Relaxed structures from a DFT study of Ni on Mo's site in free-standing monolayer 2H-MoS2

They can include metastable forms and reference structures, such as a clean host or a free molecule. Learned potentials proposed many of the starting structures, and made any amorphous part.

A slab (Mo35NiS72, charge +2), relaxed in r2SCAN+rVV10:
108
Lattice="19.0338 0 0 -9.5169 16.4837 0 0 0 19" pbc="T T F"
S 7.683 15.426 7.762
S 6.271 12.743 7.941
S 4.652 15.542 7.94
S 9.511 1.837 8.033
S 12.681 1.841 7.997
S 15.897 1.85 7.97
S 7.934 4.581 8.041
S 11.105 4.584 8.021
S 14.284 4.585 8.014
S -3.168 7.321 8.039
S 6.347 7.318 8.033
S 9.523 7.325 8.021
S 12.694 7.329 8.022
S 4.739 10.045 8.014
S -4.761 10.079 8.04
S -1.596 10.068 8.045
S 1.568 10.055 8.036
S 7.937 10.062 7.998
S 11.113 10.077 8.016
S -0.025 12.814 8.036
S 3.122 12.791 7.992
S 9.55 12.843 7.973
S 1.551 15.564 8.014
S 3.18 1.835 8.118
S 6.347 1.84 8.069
S -1.555 4.577 8.058
S 1.601 4.566 8.084
S 4.768 4.575 8.069
S 0.002 7.315 8.056
S 3.172 7.312 8.052
S -6.33 12.847 8.06
S -3.181 12.828 8.056
S -4.761 15.585 8.085
S -1.598 15.573 8.052
S 0.024 1.728 8.215
S -8.007 15.638 8.216
Mo 7.868 13.729 9.417
Mo 6.307 16.431 9.41
Mo 12.67 0.004 9.55
Mo 14.287 2.734 9.548
Mo 6.339 10.971 9.55
Mo 4.726 13.717 9.512
Mo 6.359 0.012 9.629
Mo 9.518 0.005 9.593
Mo -1.575 2.766 9.621
Mo 4.781 2.76 9.646
Mo 7.946 2.756 9.607
Mo 11.111 2.75 9.575
Mo 0.011 5.494 9.627
Mo 3.19 5.5 9.629
Mo 6.36 5.502 9.607
Mo 9.527 5.5 9.586
Mo 12.695 5.494 9.577
Mo 15.861 5.482 9.594
Mo -1.59 8.236 9.604
Mo 1.586 8.237 9.607
Mo 4.764 8.239 9.593
Mo 7.938 8.247 9.576
Mo 11.106 8.247 9.578
Mo 14.271 8.239 9.589
Mo -3.178 10.988 9.604
Mo -0.008 10.984 9.597
Mo 3.163 10.981 9.575
Mo 9.512 11.005 9.551
Mo 12.678 10.994 9.596
Mo -7.909 13.736 9.624
Mo -4.753 13.746 9.629
Mo -1.59 13.738 9.608
Mo 1.575 13.731 9.575
Mo 3.219 0.005 9.688
Mo 1.614 2.784 9.687
Ni 0.364 0.208 9.85
S 8.008 15.613 10.881
S 12.706 1.826 11.117
S 15.87 1.76 11.076
S 11.115 4.579 11.137
S 14.272 4.552 11.13
S 9.524 7.335 11.138
S 12.684 7.322 11.14
S 4.763 10.084 11.131
S 7.935 10.09 11.118
S 11.079 10.082 11.132
S 3.177 12.823 11.116
S 6.344 12.843 11.052
S 9.46 12.863 11.081
S 1.598 15.566 11.131
S 4.779 15.557 11.051
S 6.384 1.845 11.187
S 9.542 1.838 11.151
S 0.026 1.89 11.236
S 3.221 1.859 11.236
S -1.596 4.588 11.174
S 1.607 4.628 11.211
S 4.789 4.605 11.187
S 7.956 4.593 11.159
S -3.184 7.318 11.151
S -0.003 7.337 11.172
S 3.186 7.345 11.169
S 6.363 7.344 11.151
S -4.77 10.066 11.152
S -1.591 10.07 11.159
S 1.589 10.078 11.151
S -6.341 12.806 11.176
S -3.164 12.811 11.173
S 0.006 12.819 11.151
S -7.864 15.561 11.238
S -4.704 15.561 11.213
S -1.562 15.57 11.169

A slab (Mo35NiS72, charge +2, net moment 2 μB), relaxed in r2SCAN+rVV10:
108
Lattice="19.0338 0 0 -9.5169 16.4837 0 0 0 19" pbc="T T F"
S 6.355 1.842 7.918
S 9.523 1.836 7.913
S 12.699 1.839 7.914
S 15.899 1.833 7.934
S 3.179 1.864 7.937
S 1.586 4.582 7.946
S 4.767 4.589 7.929
S 7.938 4.58 7.918
S 11.11 4.578 7.918
S 14.283 4.573 7.927
S -3.172 7.316 7.931
S -0.001 7.323 7.936
S 3.171 7.321 7.926
S 6.347 7.319 7.917
S 9.522 7.317 7.914
S 12.693 7.317 7.917
S -4.762 10.067 7.916
S -1.592 10.068 7.92
S 1.578 10.065 7.919
S 4.748 10.054 7.91
S 7.929 10.052 7.903
S 11.104 10.058 7.906
S -6.338 12.813 7.894
S -3.177 12.82 7.912
S -0.009 12.818 7.913
S 3.152 12.807 7.903
S 6.303 12.773 7.881
S 9.514 12.797 7.884
S 7.867 15.5 7.878
S -7.962 15.581 7.93
S -4.757 15.574 7.9
S -1.587 15.573 7.912
S 1.579 15.57 7.91
S 4.73 15.552 7.894
S -1.569 4.577 7.951
S 0.016 1.711 8.13
Ni 9.42 16.128 9.343
Mo -7.92 13.723 9.44
Mo 7.881 13.687 9.428
Mo 3.212 0.031 9.466
Mo 6.345 0.006 9.469
Mo 9.516 0.004 9.469
Mo 12.687 0.004 9.464
Mo 7.942 2.75 9.475
Mo 11.11 2.745 9.473
Mo 14.287 2.74 9.482
Mo -1.571 2.787 9.533
Mo 1.634 2.798 9.542
Mo 4.778 2.76 9.487
Mo 0.006 5.501 9.508
Mo 3.184 5.503 9.496
Mo 6.356 5.498 9.481
Mo 9.524 5.492 9.475
Mo 12.694 5.491 9.48
Mo 15.858 5.487 9.496
Mo -1.59 8.243 9.486
Mo 1.587 8.242 9.485
Mo 4.761 8.236 9.477
Mo 7.934 8.235 9.47
Mo 11.105 8.235 9.472
Mo 14.269 8.238 9.479
Mo -3.18 10.99 9.472
Mo -0.006 10.989 9.474
Mo 3.167 10.983 9.469
Mo 6.341 10.968 9.461
Mo 9.513 10.977 9.456
Mo 12.677 10.99 9.465
Mo -4.77 13.742 9.462
Mo -1.593 13.741 9.469
Mo 1.58 13.735 9.466
Mo 4.744 13.718 9.454
Mo 6.306 16.454 9.451
S -8.03 15.642 10.902
S 7.936 15.554 10.924
S 6.366 1.832 11.036
S 9.525 1.831 11.032
S 12.692 1.827 11.033
S 15.873 1.804 11.042
S 4.781 4.591 11.047
S 7.943 4.579 11.036
S 11.106 4.575 11.034
S 14.269 4.57 11.046
S -3.181 7.332 11.043
S 3.181 7.338 11.045
S 6.354 7.328 11.035
S 9.521 7.323 11.031
S 12.685 7.324 11.037
S -4.77 10.078 11.028
S -1.595 10.082 11.035
S 1.583 10.079 11.034
S 4.757 10.068 11.027
S 7.933 10.066 11.022
S 11.096 10.071 11.023
S -6.359 12.832 11.018
S -3.183 12.826 11.023
S -0.007 12.825 11.027
S 3.163 12.815 11.022
S 6.326 12.798 11.015
S 9.506 12.823 10.996
S 4.742 15.545 11.016
S -4.761 15.565 11.029
S -1.588 15.571 11.027
S 1.585 15.568 11.023
S 3.212 1.838 11.06
S 0.026 1.947 11.122
S -1.587 4.613 11.078
S 1.605 4.627 11.086
S -0.001 7.345 11.051

A slab (Mo35NiS72, charge +2, net moment 2 μB), relaxed in r2SCAN+rVV10:
108
Lattice="19.0338 0 0 -9.5169 16.4837 0 0 0 19" pbc="T T F"
S 3.204 1.842 7.941
S 6.362 1.837 7.944
S 9.516 1.836 7.942
S 12.671 1.838 7.941
S 15.831 1.842 7.937
S -1.583 4.571 7.931
S 1.584 4.57 7.931
S 4.771 4.589 7.944
S 7.935 4.586 7.944
S 11.098 4.586 7.943
S 14.264 4.59 7.942
S -3.175 7.32 7.945
S 0 7.314 7.949
S 3.176 7.319 7.946
S 6.349 7.33 7.943
S 9.517 7.331 7.944
S 12.685 7.33 7.942
S -4.76 10.07 7.945
S -1.585 10.065 7.944
S 1.586 10.065 7.944
S 4.76 10.069 7.946
S 7.934 10.075 7.944
S 11.099 10.075 7.943
S -6.324 12.816 7.933
S -3.164 12.814 7.944
S 0 12.815 7.944
S 3.164 12.813 7.944
S 6.325 12.815 7.933
S 9.517 12.836 7.946
S -4.727 15.559 7.927
S -1.578 15.568 7.943
S 1.577 15.567 7.941
S 4.728 15.558 7.924
S -7.938 15.594 8.025
S 7.938 15.589 8.022
S -0.001 1.678 8.077
Mo 3.262 0.018 9.503
Mo 6.359 0.002 9.502
Mo 9.517 0.003 9.501
Mo 12.676 0.002 9.499
Mo 15.773 0.018 9.499
Mo 1.636 2.772 9.503
Mo 4.781 2.758 9.503
Mo 7.939 2.753 9.502
Mo 11.096 2.753 9.501
Mo 14.253 2.758 9.499
Mo 17.399 2.771 9.499
Mo 0 5.471 9.502
Mo 3.175 5.487 9.502
Mo 6.352 5.503 9.503
Mo 9.517 5.501 9.502
Mo 12.683 5.503 9.501
Mo 15.86 5.486 9.501
Mo -1.588 8.233 9.502
Mo 1.589 8.233 9.502
Mo 4.763 8.238 9.503
Mo 7.932 8.247 9.503
Mo 11.103 8.247 9.502
Mo 14.271 8.238 9.501
Mo -3.171 10.983 9.501
Mo 0 10.982 9.501
Mo 3.171 10.983 9.502
Mo 6.349 10.989 9.502
Mo 9.517 10.996 9.502
Mo 12.685 10.99 9.501
Mo -7.886 13.712 9.501
Mo -4.75 13.736 9.501
Mo -1.582 13.735 9.501
Mo 1.583 13.736 9.5
Mo 4.751 13.736 9.499
Mo 7.886 13.711 9.5
Ni 9.515 16.317 9.501
S 0.002 1.68 10.927
S -7.939 15.594 10.978
S 7.937 15.594 10.977
S 3.204 1.842 11.065
S 6.363 1.837 11.062
S 9.518 1.835 11.061
S 12.672 1.837 11.058
S 15.831 1.841 11.06
S -1.583 4.568 11.071
S 1.583 4.57 11.073
S 4.771 4.589 11.061
S 7.936 4.585 11.061
S 11.099 4.585 11.06
S 14.264 4.588 11.059
S -3.175 7.319 11.058
S 0 7.314 11.055
S 3.175 7.32 11.059
S 6.349 7.33 11.063
S 9.517 7.331 11.06
S 12.685 7.33 11.061
S -4.76 10.069 11.057
S -1.585 10.065 11.059
S 1.586 10.065 11.059
S 4.76 10.07 11.058
S 7.935 10.075 11.061
S 11.1 10.076 11.061
S -6.324 12.816 11.069
S -3.164 12.814 11.058
S 0.001 12.816 11.058
S 3.165 12.815 11.057
S 6.324 12.816 11.069
S 9.517 12.837 11.056
S -4.727 15.558 11.076
S -1.577 15.567 11.06
S 1.579 15.568 11.059
S 4.728 15.559 11.073

A slab (Mo35NiS72), relaxed in r2SCAN+rVV10:
108
Lattice="19.0338 0 0 -9.5169 16.4837 0 0 0 19" pbc="T T F"
S 7.753 15.465 7.777
S 6.294 12.766 7.931
S 4.686 15.55 7.931
S 9.507 1.832 8.016
S 12.677 1.836 7.984
S 15.88 1.865 7.962
S -1.564 4.589 8.033
S 7.926 4.576 8.025
S 11.102 4.582 8.005
S 14.281 4.59 8.003
S -3.167 7.328 8.019
S 0.002 7.321 8.037
S 3.168 7.317 8.032
S 6.341 7.316 8.016
S 9.52 7.323 8.005
S 12.694 7.328 8.007
S -4.754 10.076 8.019
S -1.591 10.07 8.024
S 1.572 10.061 8.015
S 4.741 10.053 7.996
S 7.929 10.06 7.983
S 11.117 10.072 8.002
S -6.324 12.834 8.033
S -3.176 12.824 8.037
S -0.017 12.814 8.016
S 3.135 12.799 7.978
S 9.556 12.819 7.962
S -1.596 15.568 8.032
S 1.56 15.562 7.996
S 3.158 1.823 8.114
S 6.334 1.834 8.052
S 1.589 4.572 8.062
S 4.755 4.568 8.052
S -4.763 15.573 8.062
S 0.01 1.729 8.22
S -8.016 15.627 8.221
Mo 7.903 13.731 9.415
Mo 6.327 16.461 9.414
Mo 14.273 2.739 9.535
Mo 6.335 10.978 9.533
Mo 9.509 10.99 9.535
Mo 4.738 13.724 9.499
Mo 3.159 16.48 9.533
Mo 6.357 0 9.607
Mo 9.519 -0.001 9.572
Mo 7.937 2.749 9.587
Mo 11.106 2.747 9.557
Mo 4.77 2.753 9.629
Mo 17.413 2.785 9.6
Mo -3.171 5.498 9.576
Mo 0.006 5.504 9.608
Mo 3.18 5.505 9.607
Mo 6.35 5.498 9.587
Mo 9.521 5.496 9.567
Mo 12.691 5.495 9.56
Mo -4.759 8.241 9.571
Mo -1.589 8.243 9.583
Mo 1.586 8.245 9.586
Mo 4.759 8.243 9.572
Mo 7.933 8.243 9.557
Mo 11.105 8.243 9.56
Mo -6.34 10.988 9.576
Mo -3.172 10.985 9.584
Mo -0.004 10.986 9.576
Mo 3.165 10.985 9.555
Mo -4.748 13.736 9.608
Mo -1.583 13.734 9.586
Mo 1.579 13.731 9.555
Mo 11.118 13.687 9.6
Mo 1.593 2.805 9.673
Mo -6.291 16.46 9.673
Ni 0.462 0.267 9.83
S 8.091 15.66 10.829
S 6.357 12.853 11.039
S 4.794 15.562 11.039
S 9.536 1.832 11.128
S 12.697 1.821 11.099
S 15.851 1.774 11.069
S 7.946 4.587 11.136
S 11.11 4.577 11.117
S 14.271 4.56 11.111
S -3.181 7.327 11.133
S -0.003 7.345 11.149
S 3.182 7.349 11.146
S 6.355 7.341 11.128
S 9.519 7.332 11.117
S 12.685 7.323 11.12
S -4.762 10.064 11.133
S -1.586 10.073 11.138
S 1.591 10.084 11.13
S 4.763 10.089 11.112
S 7.926 10.084 11.099
S 11.085 10.078 11.111
S -3.158 12.808 11.149
S 0.011 12.819 11.13
S 3.184 12.827 11.096
S 9.463 12.839 11.07
S -1.561 15.564 11.146
S 1.602 15.563 11.112
S 3.202 1.848 11.21
S 6.373 1.836 11.164
S 0.012 1.914 11.223
S -1.602 4.599 11.16
S 1.598 4.641 11.194
S 4.777 4.6 11.163
S -6.335 12.796 11.16
S -7.854 15.536 11.221
S -4.699 15.546 11.195

A slab (Mo35NiS72, net moment 2 μB), relaxed in r2SCAN+rVV10:
108
Lattice="19.0338 0 0 -9.5169 16.4837 0 0 0 19" pbc="T T F"
S -7.751 15.464 7.777
S -6.295 12.768 7.933
S -4.688 15.55 7.933
S 6.355 1.837 7.988
S 9.528 1.832 8.019
S 3.151 1.864 7.968
S 1.564 4.595 8.032
S 4.752 4.592 8.005
S 7.932 4.582 8.008
S 11.109 4.575 8.027
S -3.167 7.314 8.035
S -0.003 7.321 8.04
S 3.167 7.33 8.021
S 6.34 7.328 8.009
S 9.514 7.323 8.008
S 12.693 7.315 8.019
S -4.742 10.052 7.999
S -1.573 10.061 8.018
S 1.59 10.071 8.026
S 4.752 10.076 8.021
S 7.915 10.072 8.005
S 11.103 10.061 7.988
S -3.136 12.799 7.981
S 0.017 12.815 8.018
S 3.175 12.825 8.04
S 6.319 12.831 8.033
S 9.478 12.822 7.969
S -1.56 15.563 8
S 1.598 15.569 8.035
S 12.702 1.832 8.055
S 15.879 1.821 8.115
S -1.586 4.566 8.067
S 14.28 4.566 8.055
S 4.769 15.573 8.068
S 0.002 1.718 8.226
S 8.028 15.622 8.226
Mo -7.9 13.725 9.419
Mo -6.319 16.462 9.418
Mo 4.759 2.743 9.539
Mo -6.335 10.98 9.536
Mo 9.52 10.989 9.539
Mo -4.74 13.725 9.501
Mo -3.16 16.479 9.536
Mo 9.516 -0.001 9.575
Mo 12.68 0 9.61
Mo 7.929 2.747 9.56
Mo 11.098 2.749 9.59
Mo 1.615 2.798 9.607
Mo 14.267 2.751 9.631
Mo -3.178 5.502 9.61
Mo -0.004 5.504 9.611
Mo 3.171 5.501 9.578
Mo 6.342 5.495 9.563
Mo 9.513 5.496 9.569
Mo 12.685 5.497 9.59
Mo -4.759 8.242 9.575
Mo -1.587 8.245 9.589
Mo 1.588 8.244 9.586
Mo 4.758 8.241 9.573
Mo 7.929 8.243 9.563
Mo 11.101 8.243 9.56
Mo -3.165 10.985 9.558
Mo 0.003 10.987 9.578
Mo 3.171 10.985 9.586
Mo 6.338 10.986 9.579
Mo -1.579 13.732 9.558
Mo 1.583 13.734 9.589
Mo 4.748 13.734 9.612
Mo 7.9 13.685 9.608
Mo -1.591 2.796 9.676
Mo 6.299 16.463 9.676
Ni 18.599 0.25 9.84
S -8.084 15.656 10.848
S -6.356 12.854 11.044
S -4.794 15.561 11.043
S 3.183 1.771 11.069
S 6.336 1.822 11.101
S 9.499 1.832 11.131
S 4.763 4.563 11.114
S 7.924 4.577 11.119
S 11.089 4.587 11.138
S -3.182 7.347 11.148
S 3.181 7.329 11.135
S 6.349 7.323 11.122
S 9.515 7.332 11.119
S 12.679 7.34 11.131
S -4.763 10.088 11.114
S -1.592 10.084 11.133
S 1.584 10.074 11.141
S 4.76 10.063 11.136
S 7.946 10.077 11.114
S 11.106 10.085 11.101
S -3.184 12.827 11.098
S -0.012 12.819 11.133
S 9.575 12.84 11.07
S -1.601 15.564 11.114
S 1.563 15.564 11.148
S 12.663 1.835 11.166
S 15.835 1.847 11.215
S -0.003 1.906 11.222
S -1.596 4.636 11.196
S 1.604 4.608 11.169
S 14.259 4.599 11.166
S 0.002 7.346 11.152
S 3.156 12.808 11.152
S 6.327 12.79 11.169
S 4.704 15.547 11.197
S 7.864 15.532 11.223

A slab (Mo35NiS72, net moment 4 μB), relaxed in r2SCAN+rVV10:
108
Lattice="19.0338 0 0 -9.5169 16.4837 0 0 0 19" pbc="T T F"
S 3.177 1.839 7.945
S 6.35 1.833 7.944
S 9.524 1.831 7.944
S 12.705 1.828 7.944
S -1.578 4.599 7.945
S 1.598 4.616 7.936
S 4.766 4.585 7.943
S 7.938 4.577 7.944
S 11.112 4.573 7.945
S 14.286 4.567 7.944
S -3.173 7.329 7.944
S -0.001 7.342 7.942
S 3.175 7.337 7.941
S 6.348 7.324 7.944
S 9.522 7.32 7.944
S 12.693 7.32 7.944
S -4.762 10.075 7.944
S -1.591 10.079 7.943
S 1.58 10.077 7.942
S 4.75 10.066 7.941
S 7.928 10.063 7.943
S 11.104 10.068 7.944
S -6.35 12.826 7.942
S -3.178 12.824 7.944
S -0.007 12.822 7.943
S 3.158 12.813 7.942
S 6.318 12.791 7.935
S 9.512 12.813 7.945
S -4.765 15.569 7.942
S -1.59 15.57 7.944
S 1.583 15.566 7.944
S 4.744 15.55 7.944
S 15.901 1.809 7.955
S 0.025 1.87 7.964
S 7.907 15.525 7.961
S -7.983 15.597 7.983
Mo 3.183 0.012 9.5
Mo 6.342 0.001 9.5
Mo 9.516 0 9.5
Ni 18.915 0.068 9.502
Mo 7.938 2.746 9.5
Mo 11.114 2.742 9.5
Mo 14.297 2.735 9.5
Mo -1.545 2.777 9.501
Mo 1.616 2.803 9.501
Mo 4.766 2.755 9.5
Mo -3.17 5.497 9.5
Mo 0.007 5.517 9.5
Mo 3.182 5.513 9.5
Mo 6.351 5.495 9.499
Mo 9.525 5.49 9.5
Mo 12.699 5.487 9.5
Mo -4.759 8.242 9.5
Mo -1.588 8.249 9.5
Mo 1.586 8.25 9.5
Mo 4.759 8.242 9.5
Mo 7.934 8.236 9.5
Mo 11.107 8.236 9.5
Mo -3.177 10.992 9.5
Mo -0.006 10.992 9.5
Mo 3.165 10.985 9.5
Mo 6.333 10.971 9.5
Mo 9.514 10.978 9.5
Mo 12.687 10.99 9.5
Mo -4.765 13.74 9.5
Mo -1.591 13.739 9.5
Mo 1.579 13.734 9.5
Mo 4.743 13.719 9.5
Mo 7.897 13.683 9.5
Mo 11.098 13.72 9.5
Mo 6.339 16.433 9.5
Mo 3.171 16.48 9.5
S 15.9 1.809 11.047
S 0.025 1.874 11.041
S 7.908 15.527 11.037
S -7.983 15.598 11.017
S 3.177 1.839 11.055
S 6.35 1.833 11.055
S 9.524 1.831 11.056
S 12.704 1.827 11.056
S -1.578 4.6 11.056
S 1.599 4.617 11.065
S 4.766 4.586 11.056
S 7.938 4.577 11.055
S 11.112 4.573 11.055
S 14.286 4.567 11.056
S -3.173 7.33 11.056
S 0 7.342 11.058
S 3.175 7.337 11.058
S 6.348 7.324 11.056
S 9.522 7.32 11.056
S 12.693 7.32 11.056
S -4.762 10.075 11.056
S -1.592 10.079 11.057
S 1.58 10.077 11.057
S 4.75 10.065 11.058
S 7.929 10.063 11.056
S 11.104 10.068 11.056
S -6.35 12.826 11.058
S -3.178 12.824 11.055
S -0.008 12.822 11.057
S 3.158 12.813 11.058
S 6.318 12.791 11.064
S 9.512 12.813 11.055
S 4.744 15.55 11.056
S -4.765 15.569 11.058
S -1.59 15.57 11.056
S 1.582 15.566 11.056

A slab (Mo35NiS72, net moment 2 μB), relaxed in r2SCAN+rVV10:
108
Lattice="19.0338 0 0 -9.5169 16.4837 0 0 0 19" pbc="T T F"
S 3.177 1.842 7.947
S 6.353 1.833 7.942
S 9.524 1.831 7.943
S 12.702 1.828 7.943
S -1.58 4.598 7.943
S 1.595 4.614 7.936
S 4.767 4.585 7.943
S 7.938 4.578 7.943
S 11.111 4.575 7.943
S 14.285 4.567 7.944
S -3.174 7.33 7.943
S -0.002 7.339 7.941
S 3.174 7.335 7.941
S 6.348 7.325 7.942
S 9.521 7.323 7.942
S 12.692 7.321 7.943
S -4.763 10.076 7.942
S -1.592 10.077 7.942
S 1.579 10.074 7.941
S 4.75 10.066 7.94
S 7.929 10.066 7.942
S 11.104 10.07 7.942
S -6.351 12.829 7.94
S -3.178 12.822 7.943
S -0.009 12.82 7.941
S 3.156 12.811 7.94
S 6.317 12.794 7.936
S 9.509 12.817 7.941
S 4.734 15.549 7.94
S -4.757 15.566 7.936
S -1.588 15.568 7.942
S 1.579 15.565 7.942
S 15.898 1.81 7.955
S 0.021 1.866 7.965
S 7.887 15.526 7.95
S -7.99 15.615 7.994
Mo 3.199 0.004 9.499
Mo 6.346 0.001 9.498
Mo 9.515 -0.001 9.498
Ni 18.863 0.052 9.503
Mo 7.939 2.747 9.498
Mo 11.113 2.743 9.498
Mo 14.293 2.734 9.499
Mo -1.549 2.778 9.5
Mo 1.623 2.806 9.501
Mo 4.77 2.753 9.499
Mo -3.171 5.498 9.499
Mo 0.005 5.514 9.5
Mo 3.181 5.511 9.499
Mo 6.351 5.496 9.499
Mo 9.524 5.492 9.498
Mo 12.698 5.489 9.499
Mo -4.76 8.243 9.499
Mo -1.589 8.248 9.499
Mo 1.585 8.248 9.499
Mo 4.758 8.241 9.499
Mo 7.933 8.238 9.498
Mo 11.106 8.238 9.498
Mo -6.348 10.992 9.498
Mo -3.178 10.991 9.498
Mo -0.007 10.99 9.499
Mo 3.164 10.984 9.499
Mo 6.333 10.973 9.498
Mo 9.515 10.983 9.498
Mo -4.764 13.741 9.498
Mo -1.591 13.737 9.498
Mo 1.576 13.732 9.498
Mo 4.738 13.719 9.498
Mo 7.9 13.687 9.497
Mo 11.094 13.727 9.496
Mo 6.327 16.428 9.499
Mo 3.165 16.479 9.498
S 15.897 1.81 11.044
S 0.021 1.873 11.041
S 7.89 15.529 11.043
S -7.994 15.618 10.997
S 3.179 1.841 11.053
S 6.353 1.833 11.055
S 9.524 1.831 11.054
S 12.701 1.827 11.055
S -1.581 4.599 11.057
S 1.596 4.615 11.064
S 4.767 4.585 11.055
S 7.938 4.578 11.054
S 11.111 4.575 11.054
S 14.284 4.568 11.054
S -3.175 7.33 11.055
S -0.002 7.34 11.057
S 3.174 7.335 11.057
S 6.348 7.326 11.055
S 9.521 7.323 11.054
S 12.692 7.322 11.054
S -4.764 10.077 11.054
S -1.593 10.077 11.056
S 1.579 10.075 11.056
S 4.75 10.066 11.057
S 7.929 10.066 11.054
S 11.104 10.071 11.054
S -6.352 12.83 11.055
S -3.178 12.822 11.053
S -0.009 12.82 11.056
S 3.156 12.811 11.057
S 6.318 12.795 11.06
S 9.509 12.817 11.052
S 4.734 15.548 11.057
S -4.756 15.566 11.061
S -1.588 15.568 11.055
S 1.579 15.565 11.055

A slab (Mo35NiS72, charge +1, net moment 1 μB), relaxed in r2SCAN+rVV10:
108
Lattice="19.0338 0 0 -9.5169 16.4837 0 0 0 19" pbc="T T F"
S 7.922 10.035 7.834
S 11.11 10.04 7.835
S -6.317 12.79 7.81
S 3.149 12.81 7.847
S 6.292 12.761 7.803
S 9.515 12.773 7.787
S -7.909 15.536 7.793
S 7.845 15.485 7.764
S -4.75 15.579 7.844
S 4.731 15.562 7.842
S 6.335 1.846 7.889
S 9.522 1.835 7.878
S 12.715 1.843 7.887
S 15.931 1.847 7.939
S 3.137 1.874 7.931
S 4.752 4.577 7.901
S 7.931 4.57 7.882
S 11.113 4.568 7.88
S 14.294 4.565 7.898
S -3.164 7.314 7.886
S 0 7.316 7.901
S 3.164 7.315 7.887
S 6.339 7.304 7.87
S 9.52 7.301 7.861
S 12.698 7.303 7.868
S 4.741 10.046 7.851
S -4.751 10.057 7.852
S -1.586 10.067 7.868
S 1.576 10.064 7.868
S -3.166 12.82 7.851
S -0.006 12.823 7.861
S -1.587 15.578 7.868
S 1.581 15.576 7.867
S -1.558 4.55 7.964
S 1.573 4.564 7.958
S 0.014 1.689 8.158
Ni 9.458 15.998 9.171
Mo -7.911 13.708 9.334
Mo 7.884 13.681 9.326
Mo 3.199 0.018 9.403
Mo 6.34 0.002 9.425
Mo 9.517 0.002 9.429
Mo 12.692 -0.001 9.423
Mo 7.936 2.744 9.44
Mo 11.112 2.741 9.439
Mo 6.349 5.489 9.443
Mo 9.522 5.485 9.432
Mo 12.696 5.485 9.44
Mo 4.759 8.237 9.427
Mo 7.932 8.227 9.412
Mo 11.105 8.228 9.411
Mo 14.273 8.24 9.425
Mo -1.588 8.251 9.442
Mo 1.585 8.25 9.443
Mo -3.178 10.991 9.412
Mo -0.005 10.995 9.422
Mo 3.168 10.985 9.412
Mo 6.339 10.964 9.391
Mo 9.514 10.967 9.372
Mo 12.684 10.98 9.392
Mo -4.769 13.734 9.393
Mo -1.591 13.741 9.416
Mo 1.581 13.737 9.416
Mo 4.75 13.716 9.39
Mo 6.318 16.458 9.393
Mo 14.298 2.743 9.466
Mo 4.759 2.755 9.467
Mo -3.179 5.503 9.464
Mo 0.004 5.524 9.501
Mo 3.184 5.511 9.468
Mo -1.539 2.783 9.604
Mo 1.592 2.792 9.585
S -8.061 15.634 10.782
S 7.992 15.565 10.803
S 7.937 10.07 10.95
S 11.094 10.073 10.949
S -6.368 12.827 10.936
S 6.345 12.803 10.936
S 9.51 12.822 10.894
S 3.197 1.805 11.044
S 6.357 1.821 11
S 9.523 1.825 10.994
S 12.693 1.818 10.998
S 15.864 1.778 11.039
S 4.776 4.589 11.019
S 7.941 4.575 10.996
S 11.106 4.573 10.994
S 14.271 4.578 11.016
S 6.354 7.33 10.985
S 9.521 7.324 10.976
S 12.685 7.328 10.982
S -3.184 7.352 11
S -0.001 7.375 11.022
S 3.183 7.354 11.005
S -4.772 10.083 10.966
S -1.596 10.094 10.982
S 1.586 10.092 10.983
S 4.762 10.076 10.968
S -3.188 12.826 10.962
S -0.006 12.828 10.975
S 3.173 12.817 10.963
S -4.775 15.55 10.965
S 4.762 15.534 10.959
S -1.591 15.565 10.981
S 1.588 15.563 10.979
S -1.609 4.668 11.07
S 1.618 4.665 11.073
S 0.007 2.077 11.236
